Relaxed surfaces of Ca2TiPt7PAs2 (I-4m2)

Miller indices refer to the conventional cell with roughly a = 4.0 Å, c = 27.7 Å. A slab's termination, or an adsorbate's site, needn't be the most stable one. Unless it was free, the lattice is the bulk crystal's, which may come from another functional.

A (001) slab (2 As, 2 Ca, 1 P, 7 Pt and 1 Ti atoms), relaxed in r2SCAN with the first 8 atoms held:
13
Lattice="4.0639 0 0 0 4.0639 0 0 0 27.5943" pbc="T T F"
Ca 0 0 6.463
Pt 2.032 2.032 7.454
P 0 2.032 8.486
Pt 0 0 9.609
Ca 2.032 2.032 10.783
As 0 0 12.035
Pt 2.032 0 13.543
Pt 0 2.032 13.569
Pt 0 0 15.417
Ti 2.032 2.032 15.471
Pt 2.032 0 17.306
Pt 0 2.032 17.308
As 0 0 18.817

A (001) slab (2 As, 2 Ca, 1 P, 7 Pt and 1 Ti atoms), relaxed in r2SCAN with the first 9 atoms held:
13
Lattice="4.0639 0 0 0 4.0639 0 0 0 27.5943" pbc="T T F"
As 0 0 6.28
Pt 2.032 0 7.789
Pt 0 2.032 7.787
Pt 0 0 9.66
Ti 2.032 2.032 9.66
Pt 0 2.032 11.525
Pt 2.032 0 11.551
As 0 0 13.059
Ca 2.032 2.032 14.311
Pt 0 0 15.498
P 0 2.032 16.62
Pt 2.032 2.032 17.655
Ca 0 0 18.645

A (001) slab with CO added as an adsorbate (4 As, 1 C, 4 Ca, 1 O, 2 P, 14 Pt and 2 Ti atoms), relaxed in r2SCAN with the first 18 atoms held:
28
Lattice="4.0639 4.0639 0 -4.0639 4.0639 0 0 0 27.5943" pbc="T T F"
As 0 0 6.28
As 0 4.064 6.28
Pt 0 2.032 7.787
Pt -2.032 4.064 7.789
Pt 2.032 4.064 7.789
Pt 0 6.096 7.787
Pt 0 0 9.66
Ti -2.032 2.032 9.66
Ti 2.032 2.032 9.66
Pt 0 4.064 9.66
Pt 0 2.032 11.525
Pt 0 6.096 11.525
Pt -2.032 4.064 11.551
Pt 2.032 4.064 11.551
As 0 0 13.059
As 0 4.064 13.059
Ca -2.032 2.032 14.311
Ca 2.032 2.032 14.311
Pt 0 0.013 15.496
Pt -0.001 4.078 15.497
P 0.062 2.048 16.613
P -0.063 6.112 16.616
Pt 2.031 6.067 17.515
Pt 2.032 2.33 17.844
Ca -3.881 4.108 18.709
Ca -0.187 4.105 18.71
C -2.034 5.96 19.678
O -2.036 4.868 20.276

A (001) slab (4 As, 4 Ca, 2 P, 14 Pt and 2 Ti atoms), relaxed in r2SCAN with the first 18 atoms held:
26
Lattice="4.0639 4.0639 0 -4.0639 4.0639 0 0 0 27.5943" pbc="T T F"
As 0 0 6.28
As 0 4.064 6.28
Pt 0 2.032 7.787
Pt -2.032 4.064 7.789
Pt 2.032 4.064 7.789
Pt 0 6.096 7.787
Pt 0 0 9.66
Ti -2.032 2.032 9.66
Ti 2.032 2.032 9.66
Pt 0 4.064 9.66
Pt 0 2.032 11.525
Pt 0 6.096 11.525
Pt -2.032 4.064 11.551
Pt 2.032 4.064 11.551
As 0 0 13.059
As 0 4.064 13.059
Ca -2.032 2.032 14.311
Ca 2.032 2.032 14.311
Pt 0 0.002 15.5
Pt 0 4.066 15.5
P 0.001 2.033 16.615
P -0.001 6.097 16.615
Pt -2.032 2.034 17.649
Pt 2.032 2.031 17.656
Ca 0 0.001 18.646
Ca -0.001 4.064 18.646
